Relaxed structures: HfTi2O

Films of HfTi2O with (100) faces were cut to different thicknesses. Each has the bulk's composition, and bare surfaces. Indices refer to the conventional cell of the ordered crystal (Cmmm). The in-plane lattice was held at the bulk's, and all atoms relaxed.

HfTi2O (Cmmm), relaxed in r2SCAN+D3(BJ):
{"group": "Cmmm", "cell": {"a": 4.598, "b": 8.296, "c": 2.991}, "sites": [["Hf", "2a", 0, 0, 0], ["O", "2b", 0, 0.5, 0], ["Ti", "4j", 0, 0.3269, 0.5]]}

The (100) surface of HfTi2O (Cmmm), 4.6 Å film, relaxed in r2SCAN:
8
Lattice="8.331 0 0 0 3.007 0 0 0 15.289" pbc="T T F"
O 0 0 6.315
Ti 1.41 1.503 6.51
Ti 6.921 1.503 6.51
Hf 4.165 0 6.642
Hf 0 0 8.647
Ti 2.756 1.503 8.779
Ti 5.575 1.503 8.779
O 4.165 0 8.974

The (100) surface of HfTi2O (Cmmm), 4.6 Å film, relaxed in PBEsol:
8
Lattice="8.285 0 0 0 2.9879 0 0 0 15.289" pbc="T T F"
O 0 0 6.315
Ti 1.392 1.494 6.518
Ti 6.894 1.494 6.518
Hf 4.143 0 6.66
Hf 0 0 8.629
Ti 2.751 1.494 8.771
Ti 5.534 1.494 8.771
O 4.143 0 8.974

The (100) surface of HfTi2O (Cmmm), 4.6 Å film, relaxed in r2SCAN+D3(BJ):
8
Lattice="8.2965 0 0 0 2.9921 0 0 0 15.289" pbc="T T F"
O 0 0 6.31
Ti 1.409 1.496 6.506
Ti 6.888 1.496 6.506
Hf 4.148 0 6.642
Hf 0 0 8.647
Ti 2.74 1.496 8.784
Ti 5.557 1.496 8.784
O 4.148 0 8.979

The (100) surface of HfTi2O (Cmmm), 6.9 Å film, relaxed in r2SCAN:
12
Lattice="8.331 0 0 0 3.007 0 0 0 17.5781" pbc="T T F"
O 0 0 6.328
Ti 1.398 1.503 6.509
Ti 6.933 1.503 6.509
Hf 4.165 0 6.558
Hf 0 0 8.789
O 4.165 0 8.789
Ti 2.704 1.503 8.789
Ti 5.627 1.503 8.789
Hf 4.165 0 11.02
Ti 1.398 1.503 11.069
Ti 6.933 1.503 11.069
O 0 0 11.25

The (100) surface of HfTi2O (Cmmm), 6.9 Å film, relaxed in PBEsol:
12
Lattice="8.285 0 0 0 2.9879 0 0 0 17.5781" pbc="T T F"
O 0 0 6.365
Ti 1.382 1.494 6.541
Ti 6.903 1.494 6.541
Hf 4.143 0 6.58
Hf 0 0 8.789
O 4.143 0 8.789
Ti 2.693 1.494 8.789
Ti 5.592 1.494 8.789
Hf 4.143 0 10.998
Ti 1.382 1.494 11.037
Ti 6.903 1.494 11.037
O 0 0 11.213

The (100) surface of HfTi2O (Cmmm), 6.9 Å film, relaxed in r2SCAN+D3(BJ):
12
Lattice="8.2965 0 0 0 2.9921 0 0 0 17.5781" pbc="T T F"
O 0 0 6.327
Ti 1.398 1.496 6.51
Ti 6.899 1.496 6.51
Hf 4.148 0 6.557
Hf 0 0 8.789
O 4.148 0 8.789
Ti 2.691 1.496 8.789
Ti 5.606 1.496 8.789
Hf 4.148 0 11.021
Ti 1.398 1.496 11.068
Ti 6.899 1.496 11.068
O 0 0 11.251

The (100) surface of HfTi2O (Cmmm), 9.2 Å film, relaxed in r2SCAN:
16
Lattice="8.331 0 0 0 3.007 0 0 0 19.8671" pbc="T T F"
O 0 0 6.315
Hf 4.165 0 6.548
Ti 1.395 1.503 6.511
Ti 6.936 1.503 6.511
Hf 0 0 8.79
O 4.165 0 8.78
Ti 2.706 1.503 8.769
Ti 5.625 1.503 8.769
O 0 0 11.087
Hf 4.165 0 11.077
Ti 1.46 1.503 11.098
Ti 6.871 1.503 11.098
Hf 0 0 13.319
Ti 2.771 1.503 13.356
Ti 5.56 1.503 13.356
O 4.165 0 13.552

The (100) surface of HfTi2O (Cmmm), 9.2 Å film, relaxed in PBEsol:
16
Lattice="8.285 0 0 0 2.9879 0 0 0 19.8671" pbc="T T F"
O 0 0 6.359
Hf 4.143 0 6.585
Ti 1.379 1.494 6.551
Ti 6.906 1.494 6.551
Hf 0 0 8.799
O 4.143 0 8.801
Ti 2.695 1.494 8.784
Ti 5.59 1.494 8.784
O 0 0 11.067
Hf 4.143 0 11.069
Ti 1.447 1.494 11.083
Ti 6.838 1.494 11.083
Hf 0 0 13.282
Ti 2.764 1.494 13.316
Ti 5.521 1.494 13.316
O 4.143 0 13.508

The (100) surface of HfTi2O (Cmmm), 9.2 Å film, relaxed in r2SCAN+D3(BJ):
16
Lattice="8.2965 0 0 0 2.9921 0 0 0 19.8671" pbc="T T F"
O 0 0 6.319
Ti 1.394 1.496 6.517
Ti 6.902 1.496 6.517
Hf 4.148 0 6.554
Hf 0 0 8.792
O 4.148 0 8.785
Ti 2.691 1.496 8.775
Ti 5.605 1.496 8.775
O 0 0 11.082
Hf 4.148 0 11.075
Ti 1.457 1.496 11.092
Ti 6.84 1.496 11.092
Hf 0 0 13.314
Ti 2.754 1.496 13.35
Ti 5.542 1.496 13.35
O 4.148 0 13.548

The (100) surface of HfTi2O (Cmmm), 11.4 Å film, relaxed in r2SCAN:
20
Lattice="8.331 0 0 0 3.007 0 0 0 22.1561" pbc="T T F"
O 0 0 6.308
Hf 4.165 0 6.532
Ti 1.4 1.503 6.499
Ti 6.931 1.503 6.499
Hf 0 0 8.78
O 4.165 0 8.765
Ti 2.707 1.503 8.765
Ti 5.624 1.503 8.765
O 0 0 11.078
Hf 4.165 0 11.078
Ti 1.443 1.503 11.078
Ti 6.888 1.503 11.078
Hf 0 0 13.376
O 4.165 0 13.391
Ti 2.707 1.503 13.392
Ti 5.624 1.503 13.392
Hf 4.165 0 15.624
Ti 1.4 1.503 15.657
Ti 6.931 1.503 15.657
O 0 0 15.848

The (100) surface of HfTi2O (Cmmm), 11.4 Å film, relaxed in PBEsol:
20
Lattice="8.285 0 0 0 2.9879 0 0 0 22.1561" pbc="T T F"
O 0 0 6.366
Hf 4.143 0 6.578
Ti 1.384 1.494 6.551
Ti 6.901 1.494 6.551
Hf 0 0 8.803
O 4.143 0 8.793
Ti 2.697 1.494 8.791
Ti 5.588 1.494 8.791
O 0 0 11.078
Hf 4.143 0 11.078
Ti 1.433 1.494 11.078
Ti 6.852 1.494 11.078
Hf 0 0 13.354
O 4.143 0 13.363
Ti 2.697 1.494 13.366
Ti 5.588 1.494 13.366
Hf 4.143 0 15.578
Ti 1.384 1.494 15.605
Ti 6.901 1.494 15.605
O 0 0 15.79

The (100) surface of HfTi2O (Cmmm), 11.4 Å film, relaxed in r2SCAN+D3(BJ):
20
Lattice="8.2965 0 0 0 2.9921 0 0 0 22.1561" pbc="T T F"
O 0 0 6.32
Hf 4.148 0 6.545
Ti 1.399 1.496 6.512
Ti 6.897 1.496 6.512
Hf 0 0 8.79
O 4.148 0 8.775
Ti 2.692 1.496 8.777
Ti 5.604 1.496 8.777
O 0 0 11.078
Hf 4.148 0 11.078
Ti 1.442 1.496 11.078
Ti 6.854 1.496 11.078
Hf 0 0 13.366
O 4.148 0 13.381
Ti 2.692 1.496 13.379
Ti 5.604 1.496 13.379
Hf 4.148 0 15.611
Ti 1.399 1.496 15.644
Ti 6.897 1.496 15.644
O 0 0 15.836
